Relaxed structures from a DFT study of these cases:
- phenylphosphonic acid adsorbed on bare TiN(100)
- the reaction PhPO3H2 → C6H6O3P* + H* (by O-H scission, with the H going to the surface's N; PhPO3H2 = phenylphosphonic acid) on bare TiN(100)

They can include metastable forms and reference structures, such as a clean host or a free molecule. Learned potentials proposed many of the starting structures, and made any amorphous part.

A slab (C6H7N52O3PTi52), relaxed in r2SCAN+rVV10 with the first 52 atoms held:
121
Lattice="10.77 0 0 0 10.77 0 0 0 27.5" pbc="T T F"
N 0 0 6
Ti 2.071 0.414 6
N 4.142 0.828 6
Ti 6.214 1.243 6
N 8.285 1.657 6
Ti 10.356 2.071 6
N 1.657 2.485 6
Ti 3.728 2.9 6
N 5.799 3.314 6
Ti 7.87 3.728 6
N 9.942 4.142 6
Ti 1.243 4.557 6
N 3.314 4.971 6
Ti 5.385 5.385 6
N 7.456 5.799 6
Ti 9.527 6.214 6
N 0.828 6.628 6
Ti 2.9 7.042 6
N 4.971 7.456 6
Ti 7.042 7.87 6
N 9.113 8.285 6
Ti 0.414 8.699 6
N 2.485 9.113 6
Ti 4.557 9.527 6
N 6.628 9.942 6
Ti 8.699 10.356 6
Ti 0 0 8.112
N 2.071 0.414 8.112
Ti 4.142 0.828 8.112
N 6.214 1.243 8.112
Ti 8.285 1.657 8.112
N 10.356 2.071 8.112
Ti 1.657 2.485 8.112
N 3.728 2.9 8.112
Ti 5.799 3.314 8.112
N 7.87 3.728 8.112
Ti 9.942 4.142 8.112
N 1.243 4.557 8.112
Ti 3.314 4.971 8.112
N 5.385 5.385 8.112
Ti 7.456 5.799 8.112
N 9.527 6.214 8.112
Ti 0.828 6.628 8.112
N 2.9 7.042 8.112
Ti 4.971 7.456 8.112
N 7.042 7.87 8.112
Ti 9.113 8.285 8.112
N 0.414 8.699 8.112
Ti 2.485 9.113 8.112
N 4.557 9.527 8.112
Ti 6.628 9.942 8.112
N 8.699 10.356 8.112
N 10.763 -0.001 10.24
Ti 2.078 0.42 10.225
N 4.145 0.831 10.247
Ti 6.209 1.243 10.242
N 8.28 1.654 10.248
Ti 10.351 2.071 10.225
N 1.663 2.489 10.244
Ti 3.754 2.917 10.243
Ti 7.841 3.728 10.238
N 9.938 4.139 10.241
Ti 1.253 4.558 10.232
Ti 5.39 5.381 10.203
N 7.457 5.799 10.241
Ti 9.518 6.204 10.227
N 0.83 6.626 10.238
Ti 2.919 7.033 10.23
N 4.974 7.457 10.24
Ti 7.025 7.865 10.225
N 9.109 8.28 10.239
Ti 0.414 8.697 10.219
N 2.489 9.112 10.236
Ti 8.668 10.349 10.237
N 5.799 3.313 10.258
N 3.316 4.97 10.253
Ti 4.578 9.524 10.251
N 6.624 9.941 10.277
Ti 10.764 0.002 12.231
Ti 4.149 0.856 12.239
Ti 8.271 1.651 12.245
Ti 1.654 2.489 12.236
Ti 9.947 4.139 12.232
N 5.388 5.389 12.221
Ti 0.823 6.619 12.231
Ti 9.123 8.282 12.228
Ti 2.454 9.101 12.219
Ti 3.32 4.987 12.311
Ti 7.47 5.789 12.307
Ti 4.979 7.409 12.341
N 7.068 7.868 12.277
N 2.065 0.414 12.386
N 6.209 1.249 12.39
N 10.357 2.068 12.388
N 3.718 2.889 12.381
Ti 5.791 3.354 12.429
N 7.892 3.71 12.36
N 1.243 4.557 12.401
N 9.53 6.207 12.393
N 2.881 7.055 12.355
N 0.412 8.697 12.385
N 4.529 9.527 12.39
Ti 6.644 9.901 12.414
N 8.708 10.351 12.386
H 4.044 9.601 14.165
O 6.575 9.555 14.509
C 5.625 4.079 14.636
C 5.471 7.035 14.632
C 6.762 6.288 14.735
C 6.798 4.923 14.802
C 4.368 4.816 14.878
C 4.304 6.182 14.908
H 7.749 4.445 15.015
H 7.665 6.844 14.973
H 5.69 3.116 15.149
O 4.114 9.338 15.122
H 3.484 4.253 15.169
H 3.366 6.665 15.161
P 5.557 8.676 15.208
O 5.875 8.672 16.768
H 6.143 9.54 17.094

A slab (C6H7N52O3PTi52), relaxed in r2SCAN+rVV10 with the first 52 atoms held:
121
Lattice="10.77 0 0 0 10.77 0 0 0 27.5" pbc="T T F"
N 0 0 6
Ti 2.071 0.414 6
N 4.142 0.828 6
Ti 6.214 1.243 6
N 8.285 1.657 6
Ti 10.356 2.071 6
N 1.657 2.485 6
Ti 3.728 2.9 6
N 5.799 3.314 6
Ti 7.87 3.728 6
N 9.942 4.142 6
Ti 1.243 4.557 6
N 3.314 4.971 6
Ti 5.385 5.385 6
N 7.456 5.799 6
Ti 9.527 6.214 6
N 0.828 6.628 6
Ti 2.9 7.042 6
N 4.971 7.456 6
Ti 7.042 7.87 6
N 9.113 8.285 6
Ti 0.414 8.699 6
N 2.485 9.113 6
Ti 4.557 9.527 6
N 6.628 9.942 6
Ti 8.699 10.356 6
Ti 0 0 8.112
N 2.071 0.414 8.112
Ti 4.142 0.828 8.112
N 6.214 1.243 8.112
Ti 8.285 1.657 8.112
N 10.356 2.071 8.112
Ti 1.657 2.485 8.112
N 3.728 2.9 8.112
Ti 5.799 3.314 8.112
N 7.87 3.728 8.112
Ti 9.942 4.142 8.112
N 1.243 4.557 8.112
Ti 3.314 4.971 8.112
N 5.385 5.385 8.112
Ti 7.456 5.799 8.112
N 9.527 6.214 8.112
Ti 0.828 6.628 8.112
N 2.9 7.042 8.112
Ti 4.971 7.456 8.112
N 7.042 7.87 8.112
Ti 9.113 8.285 8.112
N 0.414 8.699 8.112
Ti 2.485 9.113 8.112
N 4.557 9.527 8.112
Ti 6.628 9.942 8.112
N 8.699 10.356 8.112
N 0.002 0.002 10.24
Ti 2.053 0.41 10.226
N 4.14 0.83 10.239
Ti 6.225 1.247 10.229
Ti 10.358 2.08 10.204
N 1.659 2.484 10.24
Ti 3.721 2.897 10.227
N 5.805 3.314 10.242
Ti 7.896 3.719 10.242
Ti 1.223 4.544 10.237
N 3.31 4.974 10.243
Ti 5.388 5.383 10.228
N 7.458 5.796 10.245
Ti 9.531 6.193 10.23
N 0.826 6.628 10.244
Ti 2.891 7.06 10.235
N 4.966 7.457 10.244
Ti 7.038 7.872 10.224
N 9.113 8.284 10.238
Ti 0.425 8.71 10.25
Ti 4.527 9.526 10.235
N 6.623 9.944 10.241
Ti 8.714 10.373 10.228
N 8.287 1.659 10.252
N 9.943 4.14 10.256
N 2.479 9.116 10.274
Ti 4.147 0.834 12.229
N 10.36 2.068 12.221
Ti 5.802 3.308 12.236
Ti 3.327 4.97 12.232
Ti 7.459 5.795 12.241
Ti 0.83 6.601 12.234
Ti 4.965 7.462 12.241
Ti 9.076 8.294 12.219
Ti 6.617 9.949 12.231
Ti 10.763 0.052 12.339
N 2.094 0.428 12.276
Ti 8.296 1.639 12.311
Ti 1.666 2.506 12.307
N 6.216 1.243 12.397
N 3.732 2.906 12.396
N 7.857 3.735 12.378
Ti 9.939 4.105 12.424
N 1.256 4.578 12.361
N 5.385 5.387 12.39
N 9.522 6.209 12.394
N 2.898 7.041 12.385
N 7.036 7.87 12.388
N 0.387 8.688 12.387
Ti 2.485 9.141 12.412
N 4.561 9.535 12.384
N 8.687 10.336 12.358
H 10.74 8.436 14.153
O 2.285 9.448 14.507
C 0.297 0.582 14.632
C 10.071 3.368 14.637
C 1.201 1.768 14.735
C 0.707 3.041 14.803
C 9.661 0.919 14.906
C 9.195 2.205 14.876
H 2.248 1.601 14.972
H 1.402 3.849 15.016
H 9.76 4.284 15.144
O 10.699 8.702 15.112
H 8.981 0.112 15.157
H 8.161 2.384 15.164
P 1.006 9.867 15.204
O 1.295 9.99 16.765
H 1.876 9.291 17.091

A slab (C6H7N52O3PTi52), relaxed in r2SCAN+rVV10 with the first 52 atoms held:
121
Lattice="10.77 0 0 0 10.77 0 0 0 27.5" pbc="T T F"
N 0 0 6
Ti 2.071 0.414 6
N 4.142 0.828 6
Ti 6.214 1.243 6
N 8.285 1.657 6
Ti 10.356 2.071 6
N 1.657 2.485 6
Ti 3.728 2.9 6
N 5.799 3.314 6
Ti 7.87 3.728 6
N 9.942 4.142 6
Ti 1.243 4.557 6
N 3.314 4.971 6
Ti 5.385 5.385 6
N 7.456 5.799 6
Ti 9.527 6.214 6
N 0.828 6.628 6
Ti 2.9 7.042 6
N 4.971 7.456 6
Ti 7.042 7.87 6
N 9.113 8.285 6
Ti 0.414 8.699 6
N 2.485 9.113 6
Ti 4.557 9.527 6
N 6.628 9.942 6
Ti 8.699 10.356 6
Ti 0 0 8.112
N 2.071 0.414 8.112
Ti 4.142 0.828 8.112
N 6.214 1.243 8.112
Ti 8.285 1.657 8.112
N 10.356 2.071 8.112
Ti 1.657 2.485 8.112
N 3.728 2.9 8.112
Ti 5.799 3.314 8.112
N 7.87 3.728 8.112
Ti 9.942 4.142 8.112
N 1.243 4.557 8.112
Ti 3.314 4.971 8.112
N 5.385 5.385 8.112
Ti 7.456 5.799 8.112
N 9.527 6.214 8.112
Ti 0.828 6.628 8.112
N 2.9 7.042 8.112
Ti 4.971 7.456 8.112
N 7.042 7.87 8.112
Ti 9.113 8.285 8.112
N 0.414 8.699 8.112
Ti 2.485 9.113 8.112
N 4.557 9.527 8.112
Ti 6.628 9.942 8.112
N 8.699 10.356 8.112
N 0.002 -0.001 10.244
Ti 2.067 0.435 10.23
N 4.141 0.831 10.245
Ti 6.21 1.245 10.228
N 8.289 1.654 10.243
Ti 10.375 2.083 10.237
Ti 3.702 2.908 10.242
N 5.793 3.314 10.242
Ti 7.878 3.731 10.227
N 9.939 4.143 10.24
Ti 1.241 4.547 10.204
Ti 5.374 5.38 10.229
N 7.458 5.798 10.239
Ti 9.546 6.218 10.226
N 0.827 6.626 10.239
Ti 2.885 7.025 10.228
N 4.976 7.454 10.241
Ti 7.071 7.872 10.235
Ti 0.404 8.688 10.25
N 2.486 9.114 10.238
Ti 4.561 9.525 10.224
N 6.633 9.94 10.244
Ti 8.707 10.338 10.235
N 1.656 2.488 10.256
N 3.312 4.969 10.252
N 9.119 8.282 10.274
Ti 10.768 0.027 12.234
Ti 4.139 0.833 12.241
Ti 8.272 1.657 12.232
Ti 5.797 3.319 12.236
N 1.239 4.56 12.221
Ti 7.452 5.794 12.229
Ti 4.982 7.449 12.231
Ti 2.522 9.103 12.219
Ti 6.633 9.936 12.241
Ti 9.933 4.122 12.307
Ti 3.302 4.989 12.311
N 9.505 6.2 12.276
Ti 0.836 6.576 12.339
N 2.077 0.419 12.394
N 6.213 1.24 12.39
N 10.342 2.049 12.361
Ti 1.66 2.523 12.425
N 3.742 2.893 12.378
N 7.867 3.722 12.396
N 5.383 5.385 12.397
N 2.912 7.061 12.358
N 7.038 7.863 12.384
Ti 9.114 8.257 12.412
N 0.442 8.71 12.387
N 4.563 9.528 12.388
N 8.7 10.356 12.385
H 0.86 8.965 14.157
O 9.315 7.95 14.508
C 1.528 3.26 14.637
C 0.534 6.046 14.631
C 10.399 4.86 14.734
C 0.122 3.586 14.803
C 2.405 4.422 14.876
C 1.94 5.708 14.906
H 10.197 2.779 15.014
H 9.352 5.028 14.969
H 1.84 2.343 15.143
O 0.902 8.695 15.115
H 3.438 4.242 15.164
H 2.62 6.515 15.157
P 10.594 7.53 15.205
O 10.306 7.404 16.766
H 9.724 8.102 17.092

A slab (C6H7N52O3PTi52), relaxed in r2SCAN+rVV10 with the first 52 atoms held:
121
Lattice="10.77 0 0 0 10.77 0 0 0 27.5" pbc="T T F"
N 0 0 6
Ti 2.071 0.414 6
N 4.142 0.828 6
Ti 6.214 1.243 6
N 8.285 1.657 6
Ti 10.356 2.071 6
N 1.657 2.485 6
Ti 3.728 2.9 6
N 5.799 3.314 6
Ti 7.87 3.728 6
N 9.942 4.142 6
Ti 1.243 4.557 6
N 3.314 4.971 6
Ti 5.385 5.385 6
N 7.456 5.799 6
Ti 9.527 6.214 6
N 0.828 6.628 6
Ti 2.9 7.042 6
N 4.971 7.456 6
Ti 7.042 7.87 6
N 9.113 8.285 6
Ti 0.414 8.699 6
N 2.485 9.113 6
Ti 4.557 9.527 6
N 6.628 9.942 6
Ti 8.699 10.356 6
Ti 0 0 8.112
N 2.071 0.414 8.112
Ti 4.142 0.828 8.112
N 6.214 1.243 8.112
Ti 8.285 1.657 8.112
N 10.356 2.071 8.112
Ti 1.657 2.485 8.112
N 3.728 2.9 8.112
Ti 5.799 3.314 8.112
N 7.87 3.728 8.112
Ti 9.942 4.142 8.112
N 1.243 4.557 8.112
Ti 3.314 4.971 8.112
N 5.385 5.385 8.112
Ti 7.456 5.799 8.112
N 9.527 6.214 8.112
Ti 0.828 6.628 8.112
N 2.9 7.042 8.112
Ti 4.971 7.456 8.112
N 7.042 7.87 8.112
Ti 9.113 8.285 8.112
N 0.414 8.699 8.112
Ti 2.485 9.113 8.112
N 4.557 9.527 8.112
Ti 6.628 9.942 8.112
N 8.699 10.356 8.112
N 0 0 10.232
Ti 2.071 0.417 10.215
N 4.14 0.829 10.238
Ti 6.21 1.256 10.23
N 8.283 1.659 10.238
Ti 10.35 2.065 10.215
N 1.658 2.486 10.234
Ti 3.74 2.923 10.233
N 5.797 3.318 10.237
Ti 7.847 3.742 10.228
N 9.944 4.14 10.233
Ti 1.261 4.56 10.226
Ti 5.392 5.372 10.233
Ti 9.513 6.211 10.215
N 0.83 6.629 10.234
Ti 2.923 7.03 10.239
Ti 7.028 7.844 10.234
N 9.11 8.283 10.236
Ti 0.416 8.703 10.213
N 2.487 9.111 10.238
Ti 4.559 9.516 10.233
N 6.627 9.939 10.24
Ti 8.701 10.353 10.216
N 3.323 4.974 10.254
N 7.452 5.796 10.283
N 4.973 7.45 10.257
Ti -0.001 0.002 12.229
Ti 4.134 0.797 12.242
Ti 8.305 1.644 12.236
Ti 1.65 2.462 12.224
Ti 9.977 4.121 12.222
Ti 0.805 6.641 12.223
Ti 9.116 8.313 12.228
Ti 2.459 9.123 12.23
Ti 6.642 9.973 12.232
N 3.714 2.888 12.33
Ti 5.81 3.174 12.286
N 7.891 3.715 12.314
Ti 3.192 4.947 12.312
Ti 4.946 7.583 12.295
N 7.051 7.893 12.347
N 2.061 0.415 12.391
N 6.223 1.216 12.366
N 10.357 2.064 12.387
N 1.227 4.546 12.408
Ti 7.61 5.809 12.392
N 9.549 6.221 12.404
N 2.884 7.059 12.363
N 0.413 8.707 12.385
N 4.549 9.538 12.415
N 8.707 10.355 12.391
N 5.371 5.365 12.502
P 5.523 5.354 14.168
O 7.067 5.722 14.306
O 3.724 5.138 14.388
O 5.111 6.975 14.616
H 3.37 5.981 14.694
C 5.725 3.629 14.833
H 5.966 7.376 14.834
H 3.647 3.053 14.971
H 7.861 3.83 14.985
C 4.665 2.719 15.086
C 7.035 3.146 15.099
C 4.905 1.413 15.494
C 7.266 1.841 15.511
H 4.062 0.755 15.679
C 6.206 0.955 15.69
H 8.284 1.522 15.71
H 6.387 10.708 16.02

A slab (C6H7N52O3PTi52), relaxed in r2SCAN+rVV10 with the first 52 atoms held:
121
Lattice="10.77 0 0 0 10.77 0 0 0 27.5" pbc="T T F"
N 0 0 6
Ti 2.071 0.414 6
N 4.142 0.828 6
Ti 6.214 1.243 6
N 8.285 1.657 6
Ti 10.356 2.071 6
N 1.657 2.485 6
Ti 3.728 2.9 6
N 5.799 3.314 6
Ti 7.87 3.728 6
N 9.942 4.142 6
Ti 1.243 4.557 6
N 3.314 4.971 6
Ti 5.385 5.385 6
N 7.456 5.799 6
Ti 9.527 6.214 6
N 0.828 6.628 6
Ti 2.9 7.042 6
N 4.971 7.456 6
Ti 7.042 7.87 6
N 9.113 8.285 6
Ti 0.414 8.699 6
N 2.485 9.113 6
Ti 4.557 9.527 6
N 6.628 9.942 6
Ti 8.699 10.356 6
Ti 0 0 8.112
N 2.071 0.414 8.112
Ti 4.142 0.828 8.112
N 6.214 1.243 8.112
Ti 8.285 1.657 8.112
N 10.356 2.071 8.112
Ti 1.657 2.485 8.112
N 3.728 2.9 8.112
Ti 5.799 3.314 8.112
N 7.87 3.728 8.112
Ti 9.942 4.142 8.112
N 1.243 4.557 8.112
Ti 3.314 4.971 8.112
N 5.385 5.385 8.112
Ti 7.456 5.799 8.112
N 9.527 6.214 8.112
Ti 0.828 6.628 8.112
N 2.9 7.042 8.112
Ti 4.971 7.456 8.112
N 7.042 7.87 8.112
Ti 9.113 8.285 8.112
N 0.414 8.699 8.112
Ti 2.485 9.113 8.112
N 4.557 9.527 8.112
Ti 6.628 9.942 8.112
N 8.699 10.356 8.112
Ti 2.056 0.397 10.228
N 4.148 0.826 10.241
Ti 6.243 1.244 10.235
Ti 10.345 2.06 10.249
N 1.657 2.486 10.238
Ti 3.733 2.898 10.224
N 5.804 3.313 10.244
Ti 7.879 3.71 10.235
N 9.944 4.142 10.244
Ti 1.239 4.577 10.23
N 3.312 4.974 10.245
Ti 5.382 5.387 10.228
N 7.46 5.796 10.243
Ti 9.547 6.225 10.237
Ti 2.874 7.051 10.242
N 4.965 7.456 10.242
Ti 7.049 7.873 10.227
N 9.111 8.286 10.24
Ti 0.413 8.69 10.204
Ti 4.546 9.523 10.229
N 6.63 9.94 10.239
Ti 8.718 10.36 10.226
N 10.769 10.768 10.239
N 8.291 1.654 10.274
N 0.827 6.63 10.256
N 2.484 9.111 10.252
Ti 4.153 0.822 12.231
Ti 1.694 2.475 12.219
Ti 5.805 3.308 12.241
Ti 9.94 4.169 12.234
Ti 3.311 4.975 12.241
Ti 7.443 5.8 12.231
Ti 4.969 7.462 12.236
N 0.411 8.702 12.221
Ti 6.624 9.936 12.229
Ti 9.105 8.265 12.307
Ti 2.474 9.131 12.311
N 8.676 10.343 12.276
Ti 0.007 10.719 12.338
N 2.084 0.433 12.357
N 6.209 1.235 12.384
Ti 8.286 1.629 12.412
N 10.383 2.082 12.387
N 3.734 2.9 12.388
N 7.872 3.729 12.385
N 1.248 4.561 12.394
N 5.385 5.383 12.39
N 9.514 6.192 12.36
Ti 0.831 6.665 12.424
N 2.913 7.035 12.378
N 7.038 7.865 12.396
N 4.554 9.527 12.397
H 0.032 2.337 14.156
O 8.487 1.323 14.508
C 0.699 7.402 14.637
C 10.475 10.189 14.631
C 9.57 9.004 14.734
C 10.063 7.73 14.802
C 1.576 8.565 14.876
C 1.111 9.851 14.907
H 9.367 6.923 15.014
H 8.523 9.171 14.971
O 0.074 2.068 15.114
H 1.009 6.486 15.144
P 9.766 0.904 15.205
H 2.609 8.385 15.164
H 1.791 10.657 15.158
O 9.478 0.779 16.766
H 8.898 1.478 17.093

A slab (C6H7N52O3PTi52), relaxed in r2SCAN+rVV10 with the first 52 atoms held:
121
Lattice="10.77 0 0 0 10.77 0 0 0 27.5" pbc="T T F"
N 0 0 6
Ti 2.071 0.414 6
N 4.142 0.828 6
Ti 6.214 1.243 6
N 8.285 1.657 6
Ti 10.356 2.071 6
N 1.657 2.485 6
Ti 3.728 2.9 6
N 5.799 3.314 6
Ti 7.87 3.728 6
N 9.942 4.142 6
Ti 1.243 4.557 6
N 3.314 4.971 6
Ti 5.385 5.385 6
N 7.456 5.799 6
Ti 9.527 6.214 6
N 0.828 6.628 6
Ti 2.9 7.042 6
N 4.971 7.456 6
Ti 7.042 7.87 6
N 9.113 8.285 6
Ti 0.414 8.699 6
N 2.485 9.113 6
Ti 4.557 9.527 6
N 6.628 9.942 6
Ti 8.699 10.356 6
Ti 0 0 8.112
N 2.071 0.414 8.112
Ti 4.142 0.828 8.112
N 6.214 1.243 8.112
Ti 8.285 1.657 8.112
N 10.356 2.071 8.112
Ti 1.657 2.485 8.112
N 3.728 2.9 8.112
Ti 5.799 3.314 8.112
N 7.87 3.728 8.112
Ti 9.942 4.142 8.112
N 1.243 4.557 8.112
Ti 3.314 4.971 8.112
N 5.385 5.385 8.112
Ti 7.456 5.799 8.112
N 9.527 6.214 8.112
Ti 0.828 6.628 8.112
N 2.9 7.042 8.112
Ti 4.971 7.456 8.112
N 7.042 7.87 8.112
Ti 9.113 8.285 8.112
N 0.414 8.699 8.112
Ti 2.485 9.113 8.112
N 4.557 9.527 8.112
Ti 6.628 9.942 8.112
N 8.699 10.356 8.112
N 10.768 0.002 10.241
Ti 2.067 0.414 10.224
N 4.145 0.83 10.243
Ti 6.223 1.262 10.235
N 8.284 1.659 10.235
Ti 10.34 2.075 10.232
N 1.657 2.485 10.243
Ti 3.744 2.903 10.228
Ti 7.861 3.723 10.248
N 9.939 4.14 10.245
Ti 1.241 4.555 10.228
N 3.315 4.97 10.242
Ti 5.392 5.37 10.237
N 7.455 5.795 10.245
Ti 9.525 6.205 10.225
N 0.83 6.627 10.239
Ti 2.902 7.042 10.225
N 4.973 7.453 10.242
Ti 7.043 7.863 10.225
N 9.111 8.285 10.242
Ti 0.412 8.697 10.227
N 2.485 9.114 10.239
Ti 4.556 9.53 10.222
N 6.628 9.945 10.242
Ti 8.697 10.366 10.238
N 5.8 3.315 10.256
Ti 4.14 0.828 12.235
Ti 1.657 2.483 12.233
Ti 3.31 4.972 12.236
Ti 0.824 6.633 12.236
Ti 4.968 7.453 12.233
Ti 9.118 8.281 12.238
Ti 2.487 9.112 12.234
Ti 6.622 9.931 12.228
Ti 0.001 10.768 12.236
Ti 8.295 1.662 12.269
Ti 5.78 3.319 12.338
N 7.877 3.73 12.347
Ti 9.959 4.157 12.259
Ti 7.466 5.814 12.262
N 9.531 6.215 12.338
N 2.071 0.413 12.392
N 6.207 1.224 12.359
N 10.367 2.069 12.385
N 3.716 2.896 12.379
N 1.249 4.558 12.388
N 5.377 5.397 12.385
N 2.899 7.044 12.394
N 7.037 7.875 12.387
N 0.416 8.701 12.395
N 4.554 9.526 12.392
N 8.698 10.352 12.416
O 5.905 3.214 14.539
O 8.13 1.778 14.616
H 7.822 0.892 14.86
H 6.621 5.733 15.129
P 7.211 2.963 15.205
C 7.7 5.632 15.194
H 8.049 7.742 15.25
H 10.144 3.238 15.31
C 9.686 4.22 15.297
C 8.281 4.345 15.26
C 8.511 6.76 15.272
H 0.785 5.255 15.398
C 10.477 5.362 15.359
C 9.898 6.635 15.38
H 10.522 7.518 15.45
O 6.947 2.362 16.667
H 6.063 2.592 16.978
